Relaxed structures: Pd3Ag

One point defect at a time was put into Pd3Ag: Ag-on-Pd antisite (next to 2 Ag and 10 Pd); Ag vacancy; N interstitial. The perfect cell has 32 atoms. Its lattice was held, and the atoms relaxed.

Pd3Ag (Cmmm), relaxed in r2SCAN:
{"group": "Cmmm", "cell": {"a": 5.539, "b": 8.037, "c": 2.773}, "sites": [["Ag", "2b", 0, 0.5, 0], ["Pd", "2a", 0, 0, 0], ["Pd", "4f", 0.25, 0.25, 0.5]]}

A neutral Ag-on-Pd antisite (next to 2 Ag and 10 Pd) in Pd3Ag (Cmmm), 32-atom cell, relaxed in r2SCAN:
{"group": "Fmmm", "cell": {"a": 11.079, "b": 11.092, "c": 16.073}, "sites": [["Ag", "4a", 0, 0, 0], ["Ag", "8c", 0, 0.25, 0.25], ["Ag", "8e", 0.25, 0.25, 0], ["Ag", "8g", 0.2493, 0, 0.5], ["Ag", "8i", 0, 0, 0.2498], ["Pd", "4b", 0, 0, 0.5], ["Pd", "8d", 0.25, 0, 0.25], ["Pd", "8f", 0.25, 0.25, 0.25], ["Pd", "8h", 0, 0.2482, 0.5], ["Pd", "32p", 0.1249, 0.125, 0.3749], ["Pd", "32p", 0.1256, 0.1255, 0.1257]]}

A neutral Ag-on-Pd antisite (next to 2 Ag and 10 Pd) in Pd3Ag (Cmmm), 32-atom cell, relaxed in PBEsol:
{"group": "Fmmm", "cell": {"a": 11.001, "b": 11.004, "c": 15.866}, "sites": [["Ag", "4a", 0, 0, 0], ["Ag", "8c", 0, 0.25, 0.25], ["Ag", "8e", 0.25, 0.25, 0], ["Ag", "8g", 0.2495, 0, 0.5], ["Ag", "8i", 0, 0, 0.2498], ["Pd", "4b", 0, 0, 0.5], ["Pd", "8d", 0.25, 0, 0.25], ["Pd", "8f", 0.25, 0.25, 0.25], ["Pd", "8h", 0, 0.2483, 0.5], ["Pd", "32p", 0.1249, 0.125, 0.3749], ["Pd", "32p", 0.1256, 0.1256, 0.1257]]}

A neutral Ag vacancy in Pd3Ag (Cmmm), 32-atom cell, relaxed in r2SCAN:
{"group": "Fmmm", "cell": {"a": 11.079, "b": 11.092, "c": 16.073}, "sites": [["Ag", "4a", 0, 0, 0], ["Ag", "8d", 0.25, 0, 0.25], ["Ag", "8f", 0.25, 0.25, 0.25], ["Ag", "8h", 0, 0.2418, 0.5], ["Pd", "8c", 0, 0.25, 0.25], ["Pd", "8e", 0.25, 0.25, 0], ["Pd", "8g", 0.2439, 0, 0.5], ["Pd", "8i", 0, 0, 0.2488], ["Pd", "32p", 0.123, 0.1223, 0.3762], ["Pd", "32p", 0.1256, 0.126, 0.1238]]}

A neutral Ag vacancy in Pd3Ag (Cmmm), 32-atom cell, relaxed in PBEsol:
{"group": "Fmmm", "cell": {"a": 11.001, "b": 11.004, "c": 15.866}, "sites": [["Ag", "4a", 0, 0, 0], ["Ag", "8d", 0.25, 0, 0.25], ["Ag", "8f", 0.25, 0.25, 0.25], ["Ag", "8h", 0, 0.2426, 0.5], ["Pd", "8c", 0, 0.25, 0.25], ["Pd", "8e", 0.25, 0.25, 0], ["Pd", "8g", 0.2444, 0, 0.5], ["Pd", "8i", 0, 0, 0.2491], ["Pd", "32p", 0.123, 0.1224, 0.3763], ["Pd", "32p", 0.1255, 0.1259, 0.124]]}

A neutral N interstitial in Pd3Ag (Cmmm), 32-atom cell, relaxed in r2SCAN:
{"group": "Fmm2", "cell": {"a": 11.079, "b": 11.092, "c": 16.073}, "sites": [["Ag", "4a", 0, 0, 0.2549], ["Ag", "4a", 0, 0, 0.7472], ["Ag", "8b", 0.25, 0.25, 0.4969], ["Ag", "8c", 0, 0.249, 0.7475], ["Ag", "8d", 0.2483, 0, 0.4959], ["N", "4a", 0, 0, 0.1037], ["Pd", "4a", 0, 0, 0.4972], ["Pd", "4a", 0, 0, 0.9854], ["Pd", "8b", 0.25, 0.25, 0.2465], ["Pd", "8c", 0, 0.2465, 0.4951], ["Pd", "8d", 0.2477, 0, 0.7482], ["Pd", "16e", 0.1245, 0.1246, 0.6219], ["Pd", "16e", 0.1259, 0.1256, 0.3723], ["Pd", "16e", 0.1266, 0.1268, 0.8703], ["Pd", "16e", 0.1274, 0.1267, 0.1233]]}

A neutral N interstitial in Pd3Ag (Cmmm), 32-atom cell, relaxed in PBEsol:
{"group": "Fmm2", "cell": {"a": 11.001, "b": 11.004, "c": 15.866}, "sites": [["Ag", "4a", 0, 0, 0.2543], ["Ag", "4a", 0, 0, 0.7473], ["Ag", "8b", 0.25, 0.25, 0.4967], ["Ag", "8c", 0, 0.249, 0.7474], ["Ag", "8d", 0.2485, 0, 0.4959], ["N", "4a", 0, 0, 0.1056], ["Pd", "4a", 0, 0, 0.4969], ["Pd", "4a", 0, 0, 0.986], ["Pd", "8b", 0.25, 0.25, 0.2467], ["Pd", "8c", 0, 0.2465, 0.495], ["Pd", "8d", 0.2477, 0, 0.7482], ["Pd", "16e", 0.1244, 0.1244, 0.6219], ["Pd", "16e", 0.1259, 0.1255, 0.3722], ["Pd", "16e", 0.1264, 0.1267, 0.8704], ["Pd", "16e", 0.1276, 0.1271, 0.1231]]}
